Relaxed surfaces of As2Te3 (R-3m)

Miller indices refer to the conventional cell with roughly a = 4.1 Å, c = 29.9 Å. A slab's termination, or an adsorbate's site, needn't be the most stable one. Unless it was free, the lattice is the bulk crystal's, which may come from another functional.

A (12-35) slab (16 As and 24 Te atoms), relaxed in r2SCAN+D4:
40
Lattice="10.3217 0 0 0.7937 10.6803 0 0 0 23.5725" pbc="T T F"
Te 9.672 4.611 7.065
Te 3.363 9.079 7.292
As 1.583 7.093 7.362
Te 5.686 0.167 7.525
As 7.368 2.275 7.579
Te 9.818 8.494 8.089
Te 2.36 2.189 8.261
As 8.177 6.314 8.412
Te 5.751 4.117 8.636
As 1.799 10.674 8.687
As 0.41 3.683 9.36
Te 8.722 1.61 9.713
Te 2.283 5.977 9.669
As 7.071 10.205 9.984
Te 5.567 8.032 10.154
Te 8.756 5.589 10.915
As 6.372 3.287 11.076
As 10.785 7.503 11.094
Te 2.471 9.852 11.207
Te 4.769 1.182 11.427
Te 1.584 2.948 12.145
Te 4.676 4.959 12.366
As 10.302 0.844 12.496
As 6.684 7.308 12.478
Te 8.713 9.222 12.657
Te 1.58 6.778 13.419
As 10.397 4.606 13.589
Te 7.953 2.521 13.859
Te 4.863 8.834 13.903
As 5.943 0.448 14.212
Te 0.602 0.013 14.937
As 5.347 4.137 14.886
As 9.291 8.497 15.161
Te 3.993 1.941 15.311
Te 7.651 6.317 15.483
As 9.306 1.855 15.993
Te 0.667 3.964 16.047
As 5.564 7.718 16.21
Te 3.784 5.732 16.28
Te 7.796 10.199 16.507

A (01-18) slab (12 As and 18 Te atoms), relaxed in r2SCAN+D4:
30
Lattice="4.0479 0 0 0 13.7283 0 0 0 28.3453" pbc="T T F"
Te 0 4.729 7.136
As 2.024 6.779 7.542
Te 0 8.939 7.601
As 2.024 11.458 8.23
Te 0 13.252 8.273
Te 2.024 2.268 9.675
As 0 4.153 9.722
Te 2.024 6.506 10.14
As 0 8.738 10.275
Te 2.024 10.685 10.762
Te 0 0.04 12.268
As 2.024 2.096 12.652
Te 0 4.173 12.878
As 2.024 6.543 13.506
Te 0 8.403 13.494
As 0 13.158 14.839
Te 2.024 11.298 14.851
Te 2.024 1.799 15.467
As 0 3.877 15.693
Te 2.024 5.933 16.077
Te 0 9.016 17.584
As 2.024 10.963 18.071
Te 0 13.195 18.205
As 2.024 1.819 18.624
Te 0 3.705 18.67
Te 2.024 6.448 20.072
As 0 8.243 20.115
Te 2.024 10.762 20.745
As 0 12.922 20.804
Te 2.024 1.243 21.209

A (1 2 -3 14) slab (30 As and 45 Te atoms), relaxed in r2SCAN+D4:
75
Lattice="10.7098 0 0 0 11.8029 0 0 0 32.1502" pbc="T T F"
Te 0.134 5.023 7.189
As 8.785 6.674 7.704
Te 6.25 8.901 8.025
Te 6.952 4.838 8.146
As 4.961 6.668 8.745
As 3.534 10.661 8.854
Te 2.295 8.366 9.165
Te 1.431 0.523 9.317
Te 3.2 3.792 9.337
As 0.883 5.117 9.679
As 10.6 10.324 9.989
Te 8.327 11.676 10.065
Te 9.314 7.269 10.203
As 6.907 9.462 10.545
Te 9.955 3.17 10.599
As 7.773 4.966 11.01
Te 4.661 10.917 11.219
Te 5.385 6.741 11.358
Te 6.14 2.688 11.645
As 3.904 4.207 11.903
As 2.953 8.486 11.893
Te 1.543 6.263 12.63
Te 0.741 10.252 12.562
Te 2.363 1.997 12.874
As 10.622 3.54 13.289
As 9.947 8.124 13.393
Te 8.429 5.406 13.652
Te 7.669 9.722 13.741
Te 9.187 1.381 13.984
As 6.929 3.059 14.392
As 6.172 7.68 14.54
Te 3.819 8.961 14.731
Te 4.62 4.797 14.905
Te 5.375 0.718 15.011
As 2.288 6.662 15.326
As 3.134 2.502 15.392
Te 0.077 8.251 15.901
Te 0.765 4.167 16.075
Te 1.453 0.084 16.249
As 9.952 1.673 16.825
As 9.106 5.833 16.758
Te 6.864 7.617 17.139
Te 7.62 3.538 17.245
Te 8.421 11.177 17.419
As 6.068 0.655 17.61
As 5.31 5.276 17.758
Te 3.052 6.954 18.166
Te 4.57 10.416 18.409
Te 3.811 2.929 18.498
As 2.292 0.211 18.758
As 1.618 4.795 18.861
Te 9.877 6.338 19.277
Te 10.697 2.072 19.52
Te 0.789 9.886 19.589
As 8.335 4.128 20.247
As 9.287 11.652 20.257
Te 6.1 5.647 20.506
Te 6.854 1.594 20.792
Te 7.579 9.221 20.932
As 4.467 3.369 21.14
Te 2.285 5.165 21.552
As 5.332 10.676 21.605
Te 2.926 1.066 21.948
Te 3.913 8.462 22.085
As 1.64 9.814 22.161
As 0.647 3.218 22.471
Te 9.039 4.543 22.813
Te 0.099 7.812 22.833
Te 9.945 11.772 22.986
As 8.706 9.477 23.296
As 7.279 1.666 23.406
Te 5.288 3.497 24.005
Te 5.99 11.237 24.126
As 3.454 1.661 24.447
Te 1.396 3.312 24.961

A (10-14) slab (10 As and 15 Te atoms), relaxed in r2SCAN+D4:
25
Lattice="4.0479 0 0 0 11.0871 0 0 0 29.6582" pbc="T T F"
As 0 5.479 7.585
Te 2.024 0.701 8.036
Te 0 7.912 8.399
Te 2.024 4.476 9.101
As 0 0.1 9.699
As 2.024 7.093 10.347
Te 0 2.283 11.304
Te 2.024 9.548 11.619
Te 0 6.024 12.057
As 2.024 1.339 13.104
As 0 8.48 13.35
Te 2.024 3.622 14.474
Te 0 0 14.829
Te 2.024 7.465 15.184
As 0 2.607 16.308
As 2.024 9.749 16.554
Te 0 5.063 17.602
Te 2.024 1.539 18.039
Te 0 8.804 18.354
As 2.024 3.994 19.311
As 0 10.987 19.96
Te 2.024 6.611 20.557
Te 0 3.175 21.259
Te 2.024 10.386 21.622
As 0 5.608 22.073

A (12-38) slab (18 As and 27 Te atoms), relaxed in r2SCAN+D4:
45
Lattice="10.7098 0 0 3.0599 10.6565 0 0 0 24.8685" pbc="T T F"
Te 10.921 6.193 7.279
Te 6.215 9.925 7.325
As 8.717 7.638 7.52
As 0.49 1.22 7.841
Te 9.104 2.866 7.907
Te 6.969 5.828 8.434
As 4.678 8.104 8.425
Te 13.037 9.604 8.378
Te 5.276 2.25 8.822
As 7.578 0.998 8.981
Te 3.024 5.233 9.627
As 3.943 0.1 9.763
As 11.489 6.661 9.832
Te 9.257 8.835 9.801
Te 1.529 1.728 10.234
As 7.605 6.309 10.969
Te 5.301 8.438 10.986
Te 9.946 4.797 11.107
As 3.049 10.281 11.267
Te 8.359 1.367 11.534
As 3.8 6.034 12.043
Te 6.087 4.455 12.141
Te 12.24 8.021 12.434
Te 4.622 0.93 12.728
As 9.97 10.008 12.826
Te 2.351 4.017 13.334
As 10.721 5.76 13.602
Te 0.764 0.587 13.762
Te 8.468 7.603 13.883
As 6.164 9.732 13.899
Te 9.181 3.656 14.634
As 12.991 9.38 15.037
As 6.766 5.284 15.105
Te 4.513 7.206 15.067
Te 7.685 0.152 15.241
As 3.132 4.387 15.888
Te 5.434 3.134 16.047
As 9.092 7.937 16.444
Te 6.8 10.213 16.434
Te 11.442 6.437 16.491
Te 1.606 2.519 16.962
As 10.22 4.165 17.028
As 5.052 8.403 17.348
Te 7.555 6.117 17.544
Te 2.849 9.848 17.59

A (1 2 -3 11) slab (18 As and 27 Te atoms), relaxed in r2SCAN+D4:
45
Lattice="10.7098 0 0 -3.8249 11.166 0 0 0 25.1986" pbc="T T F"
Te 0.172 5.684 7.315
As -1.978 7.174 7.668
Te 6.213 9.458 7.698
As 7.392 0.218 8.367
Te 5.256 1.802 8.45
Te 7.026 5.259 8.399
As 4.688 7.548 8.636
Te 2.339 9.078 8.751
Te 1.438 1.151 9.548
As -0.073 11.064 9.49
Te 3.031 4.567 9.562
As 0.782 5.952 9.871
Te -1.436 8.19 10.046
As 7.04 10.045 10.198
Te 8.399 0.535 10.811
Te -0.78 4.011 10.958
As 7.59 5.577 10.97
Te 5.292 7.643 11.214
As 2.984 9.561 11.656
Te 4.559 0.06 12.047
Te 6.087 3.631 11.987
As 3.809 5.218 12.026
Te 1.53 7.13 12.599
Te 2.326 3.035 13.152
As -0.749 9.043 13.173
Te -3.027 10.63 13.212
As 0.076 4.7 13.543
Te -2.232 6.618 13.985
As 6.179 8.684 14.229
Te 3.84 10.25 14.241
Te 9.196 2.56 14.387
As 6.73 4.216 15
Te 4.496 6.071 15.152
As 2.278 8.309 15.328
Te 0.029 9.694 15.637
Te 5.447 1.944 15.651
As 3.133 3.197 15.709
Te 0.721 5.183 16.448
As -1.628 6.713 16.562
Te 1.628 1.293 16.749
As -0.507 2.877 16.831
Te 6.743 9.002 16.799
Te 7.557 4.803 17.501
As 5.038 7.087 17.53
Te 2.888 8.577 17.884

A (01-15) slab (10 As and 15 Te atoms), relaxed in r2SCAN+D4:
25
Lattice="4.0479 0 0 2.024 11.6281 0 0 0 26.9776" pbc="T T F"
Te 2.023 4.495 7.317
Te 2.025 8.883 7.259
As 4.042 7.094 7.478
As 4.025 2.417 7.707
Te 2.022 0.307 7.773
As 2.015 4.86 10.048
Te 4.051 6.817 10.121
Te 4.043 2.633 10.329
As 2.021 0.407 10.479
Te 2.019 10.088 10.802
Te 2.02 5.204 13.081
Te 2.024 1.06 13.489
As 4.046 3.312 13.502
As 2.026 10.435 13.476
Te 4.052 8.543 13.896
Te 4.053 3.659 16.175
As 2.027 1.712 16.499
Te 2.028 11.114 16.648
Te 2.021 6.93 16.857
As 4.057 8.888 16.93
Te 2.026 1.812 19.204
As 2.046 11.331 19.271
As 2.03 6.654 19.499
Te 4.047 4.864 19.718
Te 4.049 9.253 19.66

A (11-29) slab (12 As and 18 Te atoms), relaxed in r2SCAN+D4 with the first 12 atoms held:
30
Lattice="7.0112 0 0 -1.1685 11.7449 0 0 0 24.48" pbc="T T F"
As 1.169 3.888 10.42
As 0 8.093 10.595
Te 0 1.484 11.333
Te 5.843 5.467 11.374
Te 4.674 9.45 11.415
As 4.674 2.841 12.152
As 3.506 7.046 12.328
Te 3.506 0.438 13.065
Te 2.337 4.421 13.106
Te 1.169 8.403 13.147
As 1.169 1.795 13.885
As 0 6 14.06
As -0.176 10.376 7.526
Te 5.953 7.931 7.819
Te 0.078 3.68 8.031
Te 4.581 11.592 8.063
As 4.839 4.805 8.944
As 3.653 9.212 8.971
Te 3.448 2.59 9.421
Te 2.352 6.588 9.838
Te 1.126 10.553 9.874
Te 5.827 3.299 14.642
Te 5.886 11.08 14.606
Te 4.732 7.298 15.059
As 4.527 0.675 15.509
As 3.341 5.082 15.536
Te 1.09 6.208 16.449
Te 2.431 10.041 16.417
Te 2.226 1.956 16.661
As 0.176 11.256 16.954

A (01-12) slab (20 As and 30 Te atoms), relaxed in r2SCAN+D4:
50
Lattice="8.0958 0 0 0 10.3217 0 0 0 31.3328" pbc="T T F"
Te 8.043 0.105 7.1
As 1.609 8.564 7.969
As 5.895 8.038 8.137
Te 8.031 6.509 8.548
Te 4.009 6.198 8.762
Te 1.962 3.202 8.937
Te 6.055 3.2 8.96
As 8.04 1.397 9.431
As 3.983 1.708 9.798
Te 5.964 9.334 10.416
Te 1.952 9.399 10.449
As 3.934 7.296 11.24
As 8.03 7.565 11.359
Te 1.928 5.543 12.11
Te 6.016 5.609 12.145
Te 4.031 2.386 12.414
Te 8.052 2.368 12.57
As 1.943 0.785 13.298
As 6.126 0.538 13.378
Te 8.057 8.731 13.845
Te 4.022 8.694 13.9
As 5.928 6.836 14.521
As 2.011 6.58 14.673
Te 4.004 4.837 15.432
Te 0.012 4.818 15.502
Te 6.06 1.535 15.83
Te 2.068 1.516 15.901
As 4.061 10.095 16.66
As 0.143 9.838 16.811
Te 2.05 7.981 17.433
Te 6.11 7.944 17.487
As 4.128 5.568 18.035
As 8.042 5.815 17.955
Te 6.116 3.985 18.763
Te 2.041 3.967 18.919
Te 0.056 0.744 19.188
Te 4.144 0.81 19.223
As 6.138 9.11 19.974
As 2.137 9.379 20.093
Te 0.108 7.341 20.917
Te 4.12 7.276 20.883
As 2.089 4.645 21.535
As 6.128 4.956 21.902
Te 0.016 3.153 22.373
Te 4.11 3.151 22.396
Te 2.063 0.155 22.571
Te 6.137 10.166 22.785
As 0.176 8.637 23.196
As 4.463 8.11 23.364
Te 6.124 6.248 24.233
